Relaxed crystal structures

MnTa2NbS8 (Pmm2), relaxed in r2SCAN+rVV10:
{"group": "Pmm2", "cell": {"a": 3.304, "b": 12.214, "c": 5.685}, "sites": [["Mn", "1a", 0, 0, 0], ["Ta", "1c", 0.5, 0, 0.5139], ["Ta", "1d", 0.5, 0.5, 0.8255], ["Nb", "1b", 0, 0.5, 0.3407], ["S", "2g", 0, 0.123, 0.3305], ["S", "2g", 0, 0.3738, 0.9997], ["S", "2h", 0.5, 0.12, 0.8547], ["S", "2h", 0.5, 0.3701, 0.4999]]}

Ta2WReS2 (P4mm), relaxed in r2SCAN+rVV10:
{"group": "P4mm", "cell": {"a": 3.205, "c": 9.513}, "sites": [["S", "1a", 0, 0, 0.133], ["Ta", "1b", 0.5, 0.5, 0.2435], ["W", "1a", 0, 0, 0.4237], ["Re", "1b", 0.5, 0.5, 0.5675], ["Ta", "1a", 0, 0, 0.7519], ["S", "1b", 0.5, 0.5, 0.8695]]}

Ta8W3Re5S2 (P4mm), relaxed in r2SCAN+rVV10:
{"group": "P4mm", "cell": {"a": 3.202, "c": 28.272}, "sites": [["S", "1a", 0, 0, 0.0422], ["Ta", "1b", 0.5, 0.5, 0.077], ["Ta", "1a", 0, 0, 0.1413], ["Re", "1b", 0.5, 0.5, 0.1953], ["Ta", "1a", 0, 0, 0.2515], ["Re", "1b", 0.5, 0.5, 0.3077], ["Ta", "1a", 0, 0, 0.3626], ["Re", "1b", 0.5, 0.5, 0.4201], ["W", "1a", 0, 0, 0.4737], ["W", "1b", 0.5, 0.5, 0.5304], ["W", "1a", 0, 0, 0.5842], ["Ta", "1b", 0.5, 0.5, 0.6431], ["Re", "1a", 0, 0, 0.6985], ["Ta", "1b", 0.5, 0.5, 0.7544], ["Re", "1a", 0, 0, 0.8109], ["Ta", "1b", 0.5, 0.5, 0.8649], ["Ta", "1a", 0, 0, 0.9292], ["S", "1b", 0.5, 0.5, 0.9641]]}

Ta8W3Re5Se2 (P4mm), relaxed in r2SCAN+rVV10:
{"group": "P4mm", "cell": {"a": 3.189, "c": 30.023}, "sites": [["Se", "1a", 0, 0, 0.0441], ["Ta", "1b", 0.5, 0.5, 0.0911], ["Ta", "1a", 0, 0, 0.1525], ["Re", "1b", 0.5, 0.5, 0.2031], ["Ta", "1a", 0, 0, 0.2566], ["Re", "1b", 0.5, 0.5, 0.3094], ["Ta", "1a", 0, 0, 0.3612], ["Re", "1b", 0.5, 0.5, 0.4156], ["W", "1a", 0, 0, 0.4663], ["W", "1b", 0.5, 0.5, 0.5197], ["W", "1a", 0, 0, 0.5706], ["Ta", "1b", 0.5, 0.5, 0.6263], ["Re", "1a", 0, 0, 0.6786], ["Ta", "1b", 0.5, 0.5, 0.7312], ["Re", "1a", 0, 0, 0.7848], ["Ta", "1b", 0.5, 0.5, 0.8355], ["Ta", "1a", 0, 0, 0.8967], ["Se", "1b", 0.5, 0.5, 0.9438]]}

Ta11Re2Os3Se2 (P4mm), relaxed in r2SCAN+rVV10:
{"group": "P4mm", "cell": {"a": 3.196, "c": 30.296}, "sites": [["Se", "1a", 0, 0, 0.0495], ["Ta", "1b", 0.5, 0.5, 0.0959], ["Ta", "1a", 0, 0, 0.1543], ["Re", "1b", 0.5, 0.5, 0.2055], ["Ta", "1a", 0, 0, 0.2577], ["Ta", "1b", 0.5, 0.5, 0.3139], ["Os", "1a", 0, 0, 0.3666], ["Ta", "1b", 0.5, 0.5, 0.419], ["Ta", "1a", 0, 0, 0.4747], ["Os", "1b", 0.5, 0.5, 0.5273], ["Ta", "1a", 0, 0, 0.5798], ["Ta", "1b", 0.5, 0.5, 0.6359], ["Os", "1a", 0, 0, 0.6879], ["Ta", "1b", 0.5, 0.5, 0.7416], ["Re", "1a", 0, 0, 0.7927], ["Ta", "1b", 0.5, 0.5, 0.8429], ["Ta", "1a", 0, 0, 0.9042], ["Se", "1b", 0.5, 0.5, 0.9503]]}

Ta8W3Re5Se2 (P4mm), relaxed in r2SCAN+rVV10:
{"group": "P4mm", "cell": {"a": 3.205, "c": 29.652}, "sites": [["Se", "1a", 0, 0, 0.0501], ["Ta", "1b", 0.5, 0.5, 0.0971], ["W", "1a", 0, 0, 0.1498], ["Ta", "1b", 0.5, 0.5, 0.2041], ["Re", "1a", 0, 0, 0.2572], ["Ta", "1b", 0.5, 0.5, 0.3105], ["Re", "1a", 0, 0, 0.3638], ["Ta", "1b", 0.5, 0.5, 0.4171], ["Re", "1a", 0, 0, 0.4706], ["Ta", "1b", 0.5, 0.5, 0.5238], ["Re", "1a", 0, 0, 0.5774], ["Ta", "1b", 0.5, 0.5, 0.6302], ["Re", "1a", 0, 0, 0.6845], ["Ta", "1b", 0.5, 0.5, 0.7365], ["W", "1a", 0, 0, 0.793], ["W", "1b", 0.5, 0.5, 0.843], ["Ta", "1a", 0, 0, 0.9007], ["Se", "1b", 0.5, 0.5, 0.9484]]}

Ta8W3Re5S2 (P4mm), relaxed in r2SCAN:
{"group": "P4mm", "cell": {"a": 3.214, "c": 28.892}, "sites": [["S", "1a", 0, 0, 0.0471], ["Ta", "1b", 0.5, 0.5, 0.0853], ["W", "1a", 0, 0, 0.1406], ["Ta", "1b", 0.5, 0.5, 0.1958], ["Re", "1a", 0, 0, 0.2506], ["Ta", "1b", 0.5, 0.5, 0.3054], ["Re", "1a", 0, 0, 0.3604], ["Ta", "1b", 0.5, 0.5, 0.4151], ["Re", "1a", 0, 0, 0.4702], ["Ta", "1b", 0.5, 0.5, 0.5248], ["Re", "1a", 0, 0, 0.5801], ["Ta", "1b", 0.5, 0.5, 0.6344], ["Re", "1a", 0, 0, 0.6902], ["Ta", "1b", 0.5, 0.5, 0.7438], ["W", "1a", 0, 0, 0.8018], ["W", "1b", 0.5, 0.5, 0.853], ["Ta", "1a", 0, 0, 0.9118], ["S", "1b", 0.5, 0.5, 0.9483]]}

Ta9W4Os3S2 (P4mm), relaxed in r2SCAN+rVV10:
{"group": "P4mm", "cell": {"a": 3.215, "c": 28.766}, "sites": [["S", "1a", 0, 0, 0.0444], ["Ta", "1b", 0.5, 0.5, 0.0819], ["W", "1a", 0, 0, 0.1377], ["Ta", "1b", 0.5, 0.5, 0.191], ["Os", "1a", 0, 0, 0.2469], ["Ta", "1b", 0.5, 0.5, 0.3025], ["W", "1a", 0, 0, 0.3577], ["Ta", "1b", 0.5, 0.5, 0.4116], ["Os", "1a", 0, 0, 0.4687], ["Ta", "1b", 0.5, 0.5, 0.5224], ["Ta", "1a", 0, 0, 0.5824], ["Os", "1b", 0.5, 0.5, 0.636], ["Ta", "1a", 0, 0, 0.6931], ["W", "1b", 0.5, 0.5, 0.7468], ["Ta", "1a", 0, 0, 0.803], ["W", "1b", 0.5, 0.5, 0.8583], ["Ta", "1a", 0, 0, 0.9139], ["S", "1b", 0.5, 0.5, 0.9517]]}

Ta8W3Re5S2 (P4mm), relaxed in r2SCAN+rVV10:
{"group": "P4mm", "cell": {"a": 3.21, "c": 28.61}, "sites": [["S", "1a", 0, 0, 0.0462], ["Ta", "1b", 0.5, 0.5, 0.0845], ["W", "1a", 0, 0, 0.1401], ["Ta", "1b", 0.5, 0.5, 0.1952], ["Re", "1a", 0, 0, 0.2509], ["Ta", "1b", 0.5, 0.5, 0.3052], ["Re", "1a", 0, 0, 0.3617], ["Ta", "1b", 0.5, 0.5, 0.4153], ["Re", "1a", 0, 0, 0.4727], ["W", "1b", 0.5, 0.5, 0.5248], ["Ta", "1a", 0, 0, 0.5836], ["Re", "1b", 0.5, 0.5, 0.6373], ["Ta", "1a", 0, 0, 0.6938], ["Re", "1b", 0.5, 0.5, 0.748], ["Ta", "1a", 0, 0, 0.8039], ["W", "1b", 0.5, 0.5, 0.8589], ["Ta", "1a", 0, 0, 0.9146], ["S", "1b", 0.5, 0.5, 0.9529]]}
